Relaxed structures from a DFT study of CH3C(O)CHC(CH)O adsorbed on Si-terminated CoSi2(111)

They can include metastable forms and reference structures, such as a clean host or a free molecule. Learned potentials proposed many of the starting structures, and made any amorphous part.

A slab (C5Co36H5O2Si72), relaxed in rev-vdW-DF2 with the first 54 atoms held:
120
Lattice="11.3475 0 0 -5.6737 9.8272 0 0 0 30" pbc="T T F"
Si 0 2.184 6
Si 3.783 2.184 6
Si 7.565 2.184 6
Si -1.891 5.46 6
Si 1.891 5.46 6
Si 5.674 5.46 6
Si -3.782 8.735 6
Si 0 8.735 6
Si 3.783 8.735 6
Co 1.891 1.092 6.772
Co 5.674 1.092 6.772
Co 9.456 1.092 6.772
Co 0 4.368 6.772
Co 3.783 4.368 6.772
Co 7.565 4.368 6.772
Co -1.891 7.643 6.772
Co 1.891 7.643 6.772
Co 5.674 7.643 6.772
Si 0 0 7.544
Si 3.783 0 7.544
Si 7.565 0 7.544
Si -1.891 3.276 7.544
Si 1.891 3.276 7.544
Si 5.674 3.276 7.544
Si -3.783 6.552 7.544
Si 0 6.552 7.544
Si 3.783 6.552 7.544
Si 1.891 1.092 9.088
Si 5.674 1.092 9.088
Si 9.456 1.092 9.088
Si 0 4.368 9.088
Si 3.783 4.368 9.088
Si 7.565 4.368 9.088
Si -1.891 7.643 9.088
Si 1.891 7.643 9.088
Si 5.674 7.643 9.088
Co 0 0 9.861
Co 3.783 0 9.861
Co 7.565 0 9.861
Co -1.891 3.276 9.861
Co 1.891 3.276 9.861
Co 5.674 3.276 9.861
Co -3.783 6.552 9.861
Co 0 6.552 9.861
Co 3.783 6.552 9.861
Si 0 2.184 10.633
Si 3.783 2.184 10.633
Si 7.565 2.184 10.633
Si -1.891 5.46 10.633
Si 1.891 5.46 10.633
Si 5.674 5.46 10.633
Si -3.782 8.735 10.633
Si 0 8.735 10.633
Si 3.783 8.735 10.633
Si 3.817 0.007 12.19
Si -1.867 3.26 12.192
Si 1.921 3.263 12.187
Si 5.7 3.26 12.185
Si -3.748 6.521 12.191
Si 0.028 6.532 12.193
Si 3.811 6.52 12.188
Si -5.643 9.806 12.185
Si 1.916 9.809 12.19
Co 0.018 2.166 12.939
Co 7.585 2.166 12.942
Co 5.707 5.433 12.944
Co -3.742 8.714 12.917
Co 0.019 8.725 12.936
Co 3.809 8.716 12.94
Co 3.812 2.195 12.97
Co -1.858 5.439 12.952
Co 1.91 5.44 12.951
Si 1.915 1.081 13.653
Si 5.687 1.087 13.707
Si 9.473 1.078 13.694
Si 0.032 4.346 13.718
Si 7.588 4.347 13.71
Si -1.866 7.624 13.706
Si 1.91 7.628 13.676
Si 5.699 7.625 13.665
Si 3.8 4.381 13.753
Si 7.6 2.15 15.248
Si -3.738 8.697 15.222
Si -0.012 8.749 15.247
Si 0.008 2.154 15.255
Si 3.802 2.244 15.294
Si -1.869 5.418 15.271
Si 5.72 5.432 15.257
Si 1.908 5.461 15.288
Si 3.801 8.725 15.26
Co 1.91 1.048 15.914
Co 5.718 7.629 15.939
Co 1.869 7.661 15.949
Co 5.672 1.11 16.011
Co 9.474 1.071 16.003
Co 0.049 4.328 16.028
Co 7.569 4.311 16.018
Co -1.869 7.609 16.016
Co 3.79 4.503 16.082
Si -5.638 9.802 16.635
Si -1.89 9.811 16.648
Si 7.552 0.003 16.654
Si 1.909 3.169 16.728
Si -1.869 3.265 16.686
Si 0.014 6.537 16.678
Si 7.574 6.528 16.661
Si 3.803 6.699 16.744
Si 5.666 3.235 16.81
C 4.593 4.214 18.004
O 2.448 3.087 18.363
H 5.178 5.048 18.416
O 3.764 7.016 18.433
C 3.309 4.133 18.578
C 3.006 6.466 19.396
C 2.777 5.123 19.48
H 1.73 8.138 19.716
H 2.023 4.772 20.186
C 2.386 7.472 20.303
H 3.169 8.107 20.747
H 1.804 6.997 21.102

A slab (C5Co36H5O2Si72), relaxed in rev-vdW-DF2 with the first 54 atoms held:
120
Lattice="11.3475 0 0 -5.6737 9.8272 0 0 0 30" pbc="T T F"
Si 0 2.184 6
Si 3.783 2.184 6
Si 7.565 2.184 6
Si -1.891 5.46 6
Si 1.891 5.46 6
Si 5.674 5.46 6
Si -3.782 8.735 6
Si 0 8.735 6
Si 3.783 8.735 6
Co 1.891 1.092 6.772
Co 5.674 1.092 6.772
Co 9.456 1.092 6.772
Co 0 4.368 6.772
Co 3.783 4.368 6.772
Co 7.565 4.368 6.772
Co -1.891 7.643 6.772
Co 1.891 7.643 6.772
Co 5.674 7.643 6.772
Si 0 0 7.544
Si 3.783 0 7.544
Si 7.565 0 7.544
Si -1.891 3.276 7.544
Si 1.891 3.276 7.544
Si 5.674 3.276 7.544
Si -3.783 6.552 7.544
Si 0 6.552 7.544
Si 3.783 6.552 7.544
Si 1.891 1.092 9.088
Si 5.674 1.092 9.088
Si 9.456 1.092 9.088
Si 0 4.368 9.088
Si 3.783 4.368 9.088
Si 7.565 4.368 9.088
Si -1.891 7.643 9.088
Si 1.891 7.643 9.088
Si 5.674 7.643 9.088
Co 0 0 9.861
Co 3.783 0 9.861
Co 7.565 0 9.861
Co -1.891 3.276 9.861
Co 1.891 3.276 9.861
Co 5.674 3.276 9.861
Co -3.783 6.552 9.861
Co 0 6.552 9.861
Co 3.783 6.552 9.861
Si 0 2.184 10.633
Si 3.783 2.184 10.633
Si 7.565 2.184 10.633
Si -1.891 5.46 10.633
Si 1.891 5.46 10.633
Si 5.674 5.46 10.633
Si -3.782 8.735 10.633
Si 0 8.735 10.633
Si 3.783 8.735 10.633
Si -1.865 3.262 12.183
Si 1.911 3.261 12.186
Si 5.682 3.255 12.194
Si 0.033 6.528 12.194
Si 3.826 6.527 12.192
Si -3.733 6.558 12.198
Si -5.646 9.815 12.19
Si -1.873 9.814 12.192
Si 1.918 9.806 12.184
Co 0.019 2.172 12.93
Co 7.578 2.169 12.925
Co 1.926 5.441 12.94
Co 5.731 5.447 12.93
Co 0.018 8.72 12.928
Co 3.811 8.708 12.928
Co 3.774 2.164 12.965
Co -1.856 5.44 12.95
Co -3.763 8.75 12.97
Si 5.676 1.077 13.695
Si 9.467 1.076 13.685
Si 7.607 4.345 13.731
Si 0.035 4.358 13.739
Si 3.821 4.362 13.692
Si -1.875 7.629 13.715
Si 1.907 7.633 13.696
Si 5.697 7.629 13.721
Si 1.886 1.096 13.789
Si 7.551 2.135 15.21
Si -0.027 2.171 15.202
Si 5.784 5.436 15.239
Si 1.923 5.464 15.245
Si 0.02 8.723 15.238
Si 3.806 8.706 15.232
Si 3.777 2.175 15.282
Si -1.837 5.429 15.281
Si -3.768 8.779 15.295
Co 5.657 1.075 16.001
Co 9.445 1.08 15.985
Co 0.093 4.342 16.047
Co 3.894 4.394 15.977
Co -1.885 7.642 16.009
Co 1.923 7.633 16.006
Co 5.717 7.611 16.034
Co 7.688 4.302 16.07
Co 1.824 1.132 16.181
Si 5.737 3.264 16.66
Si 2.073 3.399 16.695
Si -3.745 6.51 16.691
Si 0.02 6.599 16.651
Si 3.814 6.551 16.677
Si -1.877 9.8 16.7
Si 1.883 9.816 16.671
Si 5.589 9.769 16.68
Si 9.081 2.967 17.253
O -0.603 3.46 17.754
C 1.488 2.404 18.138
C 0.143 2.582 18.496
H 2.13 1.915 18.875
O 8.613 2.59 18.888
C -0.543 1.903 19.539
C 9.44 1.954 19.722
H 0.05 1.281 20.209
H 8.077 0.477 20.416
C 8.74 1.252 20.834
H 8.096 1.964 21.374
H 9.444 0.789 21.535

A slab (C5Co36H5O2Si72), relaxed in rev-vdW-DF2 with the first 54 atoms held:
120
Lattice="11.3475 0 0 -5.6737 9.8272 0 0 0 30" pbc="T T F"
Si 0 2.184 6
Si 3.783 2.184 6
Si 7.565 2.184 6
Si -1.891 5.46 6
Si 1.891 5.46 6
Si 5.674 5.46 6
Si -3.782 8.735 6
Si 0 8.735 6
Si 3.783 8.735 6
Co 1.891 1.092 6.772
Co 5.674 1.092 6.772
Co 9.456 1.092 6.772
Co 0 4.368 6.772
Co 3.783 4.368 6.772
Co 7.565 4.368 6.772
Co -1.891 7.643 6.772
Co 1.891 7.643 6.772
Co 5.674 7.643 6.772
Si 0 0 7.544
Si 3.783 0 7.544
Si 7.565 0 7.544
Si -1.891 3.276 7.544
Si 1.891 3.276 7.544
Si 5.674 3.276 7.544
Si -3.783 6.552 7.544
Si 0 6.552 7.544
Si 3.783 6.552 7.544
Si 1.891 1.092 9.088
Si 5.674 1.092 9.088
Si 9.456 1.092 9.088
Si 0 4.368 9.088
Si 3.783 4.368 9.088
Si 7.565 4.368 9.088
Si -1.891 7.643 9.088
Si 1.891 7.643 9.088
Si 5.674 7.643 9.088
Co 0 0 9.861
Co 3.783 0 9.861
Co 7.565 0 9.861
Co -1.891 3.276 9.861
Co 1.891 3.276 9.861
Co 5.674 3.276 9.861
Co -3.783 6.552 9.861
Co 0 6.552 9.861
Co 3.783 6.552 9.861
Si 0 2.184 10.633
Si 3.783 2.184 10.633
Si 7.565 2.184 10.633
Si -1.891 5.46 10.633
Si 1.891 5.46 10.633
Si 5.674 5.46 10.633
Si -3.782 8.735 10.633
Si 0 8.735 10.633
Si 3.783 8.735 10.633
Si 3.805 0.003 12.194
Si -1.854 3.26 12.194
Si 1.914 3.267 12.186
Si 5.695 3.267 12.192
Si 0.025 6.536 12.183
Si 3.807 6.534 12.19
Si 7.585 6.506 12.198
Si -5.63 9.802 12.192
Si 1.924 9.815 12.184
Co 0.033 2.164 12.94
Co 7.588 2.176 12.928
Co 1.911 5.449 12.93
Co -3.742 8.693 12.929
Co 0.019 8.732 12.925
Co 3.821 8.724 12.927
Co 3.796 2.202 12.965
Co -1.857 5.44 12.95
Co 5.671 5.436 12.97
Si 1.915 1.061 13.692
Si 5.688 1.097 13.695
Si 9.473 1.084 13.696
Si 0.026 4.343 13.74
Si 7.586 4.361 13.715
Si -1.85 7.619 13.731
Si 1.911 7.643 13.685
Si 5.699 7.631 13.72
Si 3.776 4.371 13.789
Si 0.013 2.155 15.245
Si 7.586 2.173 15.238
Si 1.89 5.489 15.202
Si -3.706 8.652 15.239
Si 3.821 8.731 15.232
Si 0.036 8.772 15.21
Si 3.788 2.194 15.282
Si -1.837 5.428 15.281
Si 5.644 5.426 15.295
Co 1.925 0.983 15.976
Co 5.68 1.115 16.001
Co 9.482 1.071 16.006
Co 0.07 4.301 16.047
Co 7.57 4.363 16.008
Co 5.724 7.623 16.033
Co 1.897 7.66 15.984
Co -1.772 7.571 16.07
Co 3.715 4.406 16.181
Si 7.572 0.013 16.67
Si 1.876 3.057 16.695
Si 9.426 3.235 16.651
Si 5.705 3.277 16.7
Si -3.727 6.54 16.691
Si 3.791 6.654 16.68
Si -5.657 9.801 16.677
Si -1.849 9.779 16.66
Si 0.081 7.032 17.253
O 0.487 5.345 17.754
C 2.447 4.062 18.138
C 1.621 5.139 18.495
H 3.191 3.749 18.874
O 0.176 7.628 18.887
C 1.867 6.074 19.538
C 1.142 7.231 19.719
H 2.702 5.871 20.207
H 1.75 9.148 20.409
C 1.402 8.19 20.829
H 0.464 8.398 21.366
H 2.151 7.809 21.532
